Relaxed structures: amorphous Nb50La27Al23 oxide

A learned potential made each cell by melting and quenching, and DFT then relaxed it at 0 K.

A cell of the glass, with its volume free (Al8La9Nb17O68), relaxed in r2SCAN+rVV10:
102
Lattice="11.5309 0 0 0 11.5309 0 0 0 11.5309" pbc="T T T"
O 10.914 2.489 0.317
O 4.241 5.705 0.309
Al 7.907 10.777 0.277
Nb 8.781 2.352 0.55
O 2.023 7.143 0.502
O 4.245 1.5 0.556
La 3.005 3.492 0.652
Nb 3.816 7.58 0.8
O 8.955 0.545 0.87
Al 11.002 4.12 0.873
O 7.014 2.51 0.955
O 10.488 9.602 1.349
O 7.655 9.503 1.466
O 9.421 3.864 1.705
O 0.907 4.601 1.742
Nb 7.27 6.754 1.742
La 0.022 7.032 1.65
O 9.135 7.257 1.686
O 5.479 7.418 2.017
O 3.503 9.069 2.037
Nb 9.149 9.193 2.581
O 1.693 11.428 2.593
O 7.332 5.196 2.709
O 2.414 2.816 2.851
Al 2.203 9.852 2.949
O 0.946 8.646 3.176
Al 1.569 1.372 3.423
Al 1.002 3.888 3.403
O 7.558 7.958 3.537
Nb 9.002 4.489 3.576
O 0.088 2.356 3.722
O 10.848 4.958 3.721
O 8.991 10.805 3.651
O 5.923 10.981 3.804
La 5.109 8.722 3.975
O 3.457 7.044 4.138
O 10.028 8.255 4.184
O 8.799 2.945 4.399
O 3.021 9.876 4.604
O 1.741 4.888 4.686
Al 0.202 8.592 4.763
Nb 7.443 11.048 4.758
O 8.751 5.791 4.998
O 1.747 0.957 5.194
Nb 8.301 7.609 5.45
Nb 2.722 6.227 5.554
O 7.297 9.389 5.61
O 1.008 7.298 5.672
O 0.322 10.003 5.743
La 10.514 1.824 5.757
O 7.548 0.925 5.896
O 4.349 5.086 5.898
Nb 2.578 11.082 6.016
La 11.114 5.468 6.245
O 6.758 6.873 6.377
O 4.184 0.191 6.512
O 0.494 3.248 6.648
O 9.587 7.691 6.734
O 3.978 7.349 6.955
O 9.352 3.674 7.243
Nb 5.537 5.65 7.186
O 10.277 0.032 7.329
La 5.788 1.792 7.355
O 3.564 2.958 7.366
Al 0.034 10.306 7.435
O 6.36 4.09 7.454
O 1.783 5.371 7.476
O 1.75 10.685 7.734
Nb 1.962 3.428 7.97
O 8.103 9.616 8.125
O 10.533 5.864 8.537
O 4.35 9.8 8.553
O 7.744 0.869 8.699
O 1.452 1.57 8.652
Nb 8.956 11.082 8.73
Nb 3.965 8.067 8.763
O 10.844 9.508 8.832
Nb 9.372 4.28 8.945
O 8.044 5.558 9.15
O 5.124 6.225 9.084
O 2.219 7.995 9.114
La 9.043 7.681 9.18
O 4.885 1.24 9.405
O 11.227 3.46 9.352
La 3.001 11.438 9.731
O 2.247 4.038 9.835
La 1 6.07 9.813
O 10.68 0.281 10.047
Nb 0.256 1.825 10.183
O 8.705 2.938 10.301
O 5.47 3.661 10.638
O 8.908 10.035 10.552
Al 5.573 5.405 10.668
O 11.015 7.975 10.836
O 4.437 8.307 10.793
Nb 11.083 9.83 10.868
O 1.281 10.231 11.01
Nb 5.688 1.756 11.074
O 1.758 1.587 11.207
O 6.517 0.056 11.253
O 10.838 5.46 11.369
O 6.914 6.255 11.513

A cell of the glass, with its volume free (Al8La9Nb17O68), relaxed in r2SCAN+rVV10:
102
Lattice="11.2993 0 0 0 11.2993 0 0 0 11.2993" pbc="T T T"
O 2.437 1.858 0.1
O 5.498 4.056 0.143
O 4.774 8.78 0.051
La 6.603 6.792 0.18
Nb 0.832 0.97 0.261
O 2.57 6.649 0.33
O 9.875 0.297 0.57
O 5.367 0.123 0.964
O 1.024 10.721 1.18
O 0.041 4.436 1.289
O 7.49 1.92 1.41
La 4.595 2.386 1.488
Al 9.562 4.748 1.503
O 8.934 6.396 1.547
O 0.252 7.865 1.458
Nb 5.238 9.741 1.572
O 9.576 9.317 1.755
O 0.164 1.841 1.921
Al 3.131 6.253 1.962
O 6.747 8.672 2.044
O 2.69 4.577 2.138
O 4.852 6.381 2.15
Al 9.963 7.583 2.394
Nb 1.226 3.398 2.496
O 6.196 3.939 2.79
O 3.811 9.859 2.767
O 2.662 2.118 2.934
O 8.912 3.863 2.851
La 10.612 11.089 2.939
Nb 7.405 2.443 3.171
O 2.315 7.337 3.187
Al 5.6 5.436 3.447
O 10.948 6.298 3.42
O 5.74 1.532 3.556
Al 7.321 8.108 3.655
Al 2.694 8.976 3.766
O 8.8 1.073 3.901
O 9.045 7.975 3.89
O 6.923 6.421 3.976
O 0.476 3.614 4.138
O 1.461 10.219 4.155
O 6.288 9.142 4.607
La 3.569 0.97 4.738
La 8.931 5.415 4.674
Nb 1.043 6.542 4.654
O 4.722 4.863 4.861
O 2.274 5.252 5.139
O 8 3.102 5.2
O 3.525 8.709 5.273
O 10.53 11.207 5.547
O 0.764 8.132 5.552
Nb 9.171 1.712 5.764
Al 0.583 3.899 5.9
O 11.142 5.54 5.995
Nb 0.772 10.294 6.028
Nb 5.173 9.08 6.081
O 4.792 10.979 6.092
O 10.622 2.72 6.347
O 4.373 2.477 6.423
Nb 3.861 4.336 6.382
O 1.869 0.353 6.527
O 5.768 7.286 6.594
O 2.007 3.416 6.771
O 8.41 6.103 6.949
O 8.238 1.107 7.182
O 6.807 9.856 7.238
O 5.68 4.683 7.479
O 3.234 5.787 7.517
La 5.906 0.869 7.703
O 0.603 9.448 7.73
Nb 6.781 6.251 7.764
La 10.76 6.988 7.935
O 4.202 8.996 8.043
O 9.141 8.588 8.122
O 10.455 4.671 8.611
La 2.101 2.067 8.694
Nb 7.652 9.364 8.825
O 3.646 0.271 9.042
O 3.866 3.679 8.98
O 1.635 7.05 9.142
O 6.663 7.698 9.092
Nb 2.932 5.685 9.349
Al 0.975 9.927 9.342
O 6.528 2.38 9.44
O 7.149 5.258 9.528
Nb 5.662 4.037 9.623
Nb 4.179 9.868 9.604
O 5.979 10.469 9.585
O 0.792 0.289 9.686
O 8.656 10.853 9.743
O 1.636 4.379 9.985
O 4.653 6.037 9.952
Nb 10.968 4.38 10.305
O 11.008 9.063 10.266
O 2.289 9.246 10.303
O 11.06 2.446 10.381
La 8.592 1.888 10.645
O 11.014 6.395 10.577
O 8.058 8.699 10.888
Nb 1.051 7.637 11.143
O 9.179 4.147 11.181
Nb 9.519 9.815 11.216

A cell of the glass, with its volume free (Al8La9Nb17O68), relaxed in r2SCAN+rVV10:
102
Lattice="11.1484 0 0 0 11.1484 0 0 0 11.1484" pbc="T T T"
O 7.195 2.036 0.013
O 4.671 0.137 0.1
O 4.76 2.898 0.303
Nb 4.975 9.153 0.388
O 10.092 10.736 0.4
O 6.964 8.314 0.846
O 1.798 0.203 0.883
Nb 3.543 4.221 0.957
O 9.736 2.052 1.406
O 9.53 5.065 1.492
O 0.015 7.667 1.617
La 7.143 5.981 1.73
O 4.135 8.314 1.77
La 5.867 1.413 1.926
O 2.431 2.802 1.883
O 2.066 5.235 1.944
Nb 0.227 5.777 1.865
O 5.876 10.167 1.935
Al 9.954 0.287 2.04
O 4.761 4.957 2.168
Al 1.858 1.128 2.413
O 7.455 3.495 2.392
Nb 7.711 9.378 2.418
O 8.106 0.249 2.507
Nb 9.267 3.363 2.627
O 9.796 9.749 2.785
O 8.441 7.615 2.865
O 0.234 0.796 3.028
O 3.35 0.526 3.12
O 0.121 4.097 3.099
Al 1.871 3.8 3.336
Nb 11.098 8.54 3.554
O 1.527 9.336 3.729
O 0.659 6.633 3.798
La 4.162 9.519 3.774
O 4.889 2.992 3.966
Al 4.741 4.781 4.013
O 8.764 5.074 4.148
O 7 9.348 4.14
O 5.434 0.439 4.178
O 2.087 2.313 4.343
O 9.315 2.419 4.326
O 2.897 4.938 4.348
O 5.723 6.289 4.29
Nb 3.961 1.541 4.865
Al 2.006 6.382 4.889
La 7.489 0.592 5.195
La 7.988 7.342 5.198
O 3.391 7.461 5.151
O 10.226 8.464 5.224
La 0.143 1.336 5.369
Nb 8.9 4.143 5.737
O 3.25 11.076 5.779
O 5.179 4.713 5.99
O 7.437 2.968 6.09
O 9.432 0 6.215
O 10.74 3.767 6.306
Nb 4.722 6.6 6.26
O 5.516 1.387 6.476
O 3.64 2.805 6.482
O 1.329 6.271 6.543
O 0.66 10.351 6.47
O 8.422 5.542 6.753
O 6.089 7.617 6.782
O 6.556 10.263 6.924
Nb 5.687 3.206 7.067
Nb 9.975 9.57 7.238
Al 0.485 4.895 7.31
O 8.549 8.391 7.329
O 1.56 1.444 7.406
O 2.771 8.738 7.371
Nb 2.28 10.514 7.375
Al 1.572 7.515 7.851
O 4.028 6.255 7.953
O 0.089 8.377 8.131
O 1.742 4.157 8.245
Nb 2.712 2.625 8.26
Nb 5.858 11.123 8.321
O 6.742 4.103 8.391
O 3.896 0.208 8.471
O 10.613 5.642 8.484
O 6.971 1.431 8.713
O 4.67 2.93 8.78
O 9.735 10.361 8.902
La 7.109 7.65 9.112
O 1.531 10.622 9.234
O 1.974 7.228 9.506
Al 3.603 6.663 9.662
O 6.256 9.83 9.652
O 9.35 3.518 9.923
O 2.478 2.007 10.037
Nb 6.253 3.272 10.119
Nb 9.954 5.227 10.144
La 9.15 1.173 10.162
O 5.023 7.509 10.294
O 8.795 6.659 10.403
La 0.265 9.045 10.494
Nb 2.901 0.149 10.558
O 3.472 5.159 10.568
O 3.213 9.366 10.688
O 6.592 4.878 10.887
O 0.418 5.446 11.14

A cell of the glass, with its volume free (Al7La9Nb16O64), relaxed in r2SCAN+rVV10:
96
Lattice="10.8384 0 0 0 10.8384 0 0 0 10.8384" pbc="T T T"
O 2.16 7.678 0.039
O 1.48 4.67 0.158
Al 5.107 9.23 0.191
O 9.337 9.565 0.259
Al 8.548 5.362 0.663
O 4.181 3.838 0.752
O 9.598 3.82 0.814
O 4.759 7.482 0.829
O 6.575 2.673 0.902
O 8.037 7.334 0.908
Nb 6.851 0.847 1.124
O 6.725 5.212 1.071
O 6.514 9.203 1.436
O 3.835 9.758 1.476
Al 8.327 9.07 1.623
Nb 2.137 10.511 1.558
O 0.161 0.645 1.664
O 0.46 6.62 1.727
Nb 6.287 6.985 1.744
La 0.813 3.273 1.929
Nb 5.303 3.814 2.149
O 8.166 0.003 2.34
O 5.607 0.84 2.428
La 2.763 7.271 2.443
O 2.558 1.252 2.54
O 8.916 5.519 2.503
O 1.418 9.359 2.709
O 5.071 5.718 2.862
O 9.334 8.669 3.053
Nb 10.278 7.004 3.249
O 2.182 5.152 3.4
O 9.711 2.872 3.53
O 4.263 3.069 3.497
O 6.681 7.621 3.514
O 6.945 3.508 3.551
La 10.06 0.098 3.85
Nb 8.619 4.274 3.974
La 5.813 9.989 3.965
O 1.458 2.897 4.181
O 0.846 7.441 4.301
O 4.281 7.978 4.262
Nb 2.747 1.46 4.502
O 9.742 5.865 4.735
Nb 5.419 6.55 4.833
O 4.359 0.654 4.926
Nb 2.413 4.459 5.087
O 7.109 5.608 5.123
O 1.424 0.297 5.179
O 4.404 5.033 5.28
O 7.141 0.682 5.415
La 5.653 2.878 5.634
O 3.213 2.808 5.921
O 8.722 3.817 5.964
O 9.697 1.079 6.126
O 0.644 4.224 6.144
O 2.388 6.049 6.228
O 10.482 9.29 6.165
La 0.142 6.832 6.621
O 5.621 7.379 6.614
Al 7.772 5.221 6.748
Nb 10.299 2.9 6.887
Nb 0.564 10.629 7.04
Nb 7.81 0.669 7.169
O 0.94 1.785 7.415
O 6.479 4.259 7.382
O 4.986 10.158 7.443
O 8.752 6.452 7.492
O 7.838 9.8 7.711
Al 2.976 5.973 7.885
O 1.95 9.839 7.874
O 6.252 1.433 8.023
O 8.765 2.153 8.141
Nb 5.044 8.457 8.079
O 3.331 7.612 8.355
O 10.435 3.853 8.54
O 3.891 4.653 8.461
O 1.423 5.664 8.64
O 10.317 10.663 8.735
Al 4.879 0.413 8.928
La 2.113 3.191 9.088
O 0.44 7.96 9.051
La 8.778 8.097 9.19
O 3.929 1.824 9.269
La 5.685 3.616 9.447
Al 2.174 8.858 9.418
O 6.187 8.289 9.535
O 3.949 9.618 9.652
Nb 9.287 3.055 9.929
O 7.997 4.401 9.852
O 0.27 2.088 10.342
O 9.79 6.194 10.414
Nb 0.827 6.366 10.383
O 5.898 0.079 10.462
Nb 10.413 0.247 10.599
O 1.439 10.255 10.564
O 8.661 1.298 10.664

A cell of the glass, with its volume free (Al8La9Nb17O68), relaxed in r2SCAN+rVV10:
102
Lattice="11.1321 0 0 0 11.1321 0 0 0 11.1321" pbc="T T T"
Nb 1.396 10.77 0.015
O 9.092 5.601 0.086
O 0.716 6.339 0.107
O 10.661 10.548 0.237
O 5.582 1.495 0.295
Nb 10.102 7.098 0.266
Nb 6.781 7.947 0.426
O 8.585 8.558 0.426
O 7.718 3.521 0.524
O 6.19 9.813 0.647
O 3.388 10.792 0.765
O 1.673 1.342 1.129
La 2.686 7.768 1.18
Al 6.159 0.244 1.444
O 10.011 2.291 1.516
O 1.445 4.107 1.618
O 6.736 6.724 1.707
O 7.715 0.836 2.001
O 1.413 9.954 1.96
O 10.466 7.689 2.136
Nb 0.512 2.482 2.241
Nb 8.042 2.756 2.25
Nb 2.79 0.28 2.566
La 10.218 10.27 2.597
O 4.967 0.128 2.752
O 3.851 8.652 2.889
O 6.384 3.142 3.022
O 4.281 6.109 3.126
O 8.726 4.47 3.159
O 1.8 6.973 3.241
O 3.012 2.029 3.315
O 0.685 0.827 3.35
O 6.459 9.006 3.389
Al 0.137 7.291 3.7
O 0.195 3.426 3.831
La 6.503 5.532 3.829
Al 4.876 9.763 3.87
O 8.923 2.167 4.067
Nb 3.441 7.244 4.307
O 3.185 10.752 4.349
O 0.203 8.929 4.384
La 5.142 1.77 4.624
O 9.065 9.974 4.709
O 10.804 5.955 4.806
Nb 9.477 3.757 4.862
O 7.885 7.247 4.918
Nb 7.478 9.051 4.941
O 6.005 10.67 5.238
O 4.211 8.777 5.321
La 1.43 1.965 5.388
O 4.812 6.276 5.546
O 5.654 3.76 5.814
O 8.093 4.802 5.805
O 2.113 6.887 5.861
O 10.714 0.597 6.011
O 2.68 4.325 6.085
Nb 10.908 9.761 6.108
Al 3.393 10.246 6.136
O 10.947 3.706 6.203
Nb 0.965 5.36 6.164
O 3.507 1.066 6.343
O 8.608 2.615 6.528
O 1.717 9.727 6.503
O 10.16 8.124 6.68
O 7.071 8.855 6.844
Nb 4.347 5.127 6.948
O 6.257 1.558 7.035
Al 9.496 1.235 7.111
Nb 7.01 3.465 7.239
La 8.34 6.741 7.28
Nb 6.443 10.779 7.308
O 8.408 11.02 7.255
O 4.551 10.155 7.559
O 1.671 2.335 7.732
O 6.239 5.258 7.69
Al 3.37 1.992 7.834
O 0.489 5.857 7.828
O 4.287 3.484 8.148
O 10.948 9.97 8.107
O 3.921 6.344 8.317
La 1.139 8.039 8.376
O 8.513 4.62 8.577
O 10.06 1.503 8.728
Al 0.52 2.134 9.012
O 6.72 10.429 9.138
O 4.183 1.252 9.21
O 6.753 3 9.178
La 9.211 10.291 9.518
O 1.393 0.787 9.749
O 10.208 7.903 9.697
O 7.147 6.737 9.947
O 0.607 3.605 9.98
Al 4.618 6.205 9.951
La 4.535 10.123 9.961
Nb 4.966 2.722 10.174
Nb 7.558 4.774 10.166
O 2.093 9.155 10.294
O 5.538 4.754 10.434
O 4.907 7.787 10.714
O 3.299 3.334 10.804
O 3.114 5.938 10.807
Nb 1.784 4.555 11.02

A cell of the glass, with its volume free (Al8La9Nb17O68), relaxed in r2SCAN+rVV10:
102
Lattice="11.0435 0 0 0 11.0435 0 0 0 11.0435" pbc="T T T"
La 8.97 3.247 0.424
O 0.155 4.309 0.365
O 4.109 7.724 0.425
Al 0.454 0.202 0.545
Nb 1.386 2.824 0.502
O 10.194 7.028 0.58
O 6.447 4.112 0.672
O 6.606 6.85 0.739
O 8.287 1.002 0.883
Nb 5.881 8.616 1.112
O 7.788 9.366 1.105
O 1.83 1.072 1.296
O 1.992 6.025 1.302
Al 2.83 7.564 1.626
O 4.864 1.655 1.708
O 10.425 10.547 1.692
O 4.582 10 1.897
O 2.255 3.57 2.068
Nb 5.781 3.245 2.235
O 1.853 8.882 2.234
O 10.602 2.58 2.368
La 8.368 7.056 2.382
Nb 8.678 10.873 2.36
O 9.234 4.788 2.703
O 4.706 4.546 2.933
O 6.235 8.275 2.919
O 7.457 2.961 2.962
O 6.785 0.074 3.126
O 3.503 6.835 3.086
Nb 2.708 5.055 3.266
Nb 4.916 0.247 3.365
O 8.813 9.272 3.61
O 2.957 0.06 3.658
Nb 9.394 3.192 3.682
O 0.965 5.542 3.677
O 9.025 1.078 3.797
La 1.418 1.87 3.858
Nb 1.701 9.552 4.018
O 6.893 5.994 4.088
O 5.104 2.057 4.301
O 2.882 3.665 4.607
O 0.294 8.179 4.619
Al 0.014 6.432 4.791
O 9.313 6.846 4.836
La 4.987 7.548 4.769
O 0.593 10.867 4.814
O 10.796 3.155 4.967
Al 9.649 8.652 4.983
O 5.226 10.354 5.022
O 2.933 8.892 5.155
O 8.461 4.095 5.499
La 7.494 0.228 5.57
Al 4.134 2.834 5.568
O 3.138 6.025 5.594
Nb 7.691 5.779 5.699
O 2.991 1.609 6.218
O 7.31 7.899 6.156
O 0.291 5.691 6.32
O 9.469 9.758 6.306
O 9.389 1.406 6.637
O 6.058 5.642 6.693
O 6.452 1.827 6.975
La 3.76 10.307 7.008
Nb 2.066 5.965 7.071
O 4.768 8.132 7.1
Nb 10.555 0.069 7.198
O 4.292 3.59 7.212
La 10.271 3.661 7.255
O 8.807 5.963 7.522
O 1.706 7.686 7.529
O 1.299 10.195 7.556
O 0.754 1.711 7.732
O 1.669 4.112 7.738
Nb 6.487 8.217 7.81
O 6.532 10.06 7.81
Nb 2.488 2.377 7.968
Al 4.928 5.159 7.97
Nb 6.555 2.581 8.646
O 3.453 5.952 8.562
O 3.496 0.956 8.713
O 9.934 10.833 8.854
O 8.352 2.789 9.039
Nb 9.27 6.701 9.145
Nb 1.28 8.989 9.052
O 3.343 9.091 9.138
O 5.895 4.355 9.217
O 10.904 5.6 9.25
O 7.993 8.159 9.169
O 10.628 8.185 9.192
O 5.614 6.852 9.29
Al 3.806 7.417 9.676
O 6.066 1.324 9.854
La 7.829 10.576 10.039
O 2.493 2.906 10.083
O 1.922 7.344 10.181
O 8.279 5.5 10.252
Al 6.495 5.584 10.511
O 1.343 10.244 10.486
O 5.722 9.728 10.569
La 3.903 0.147 10.891
O 10.928 1.747 10.863
Nb 0.603 6.165 11
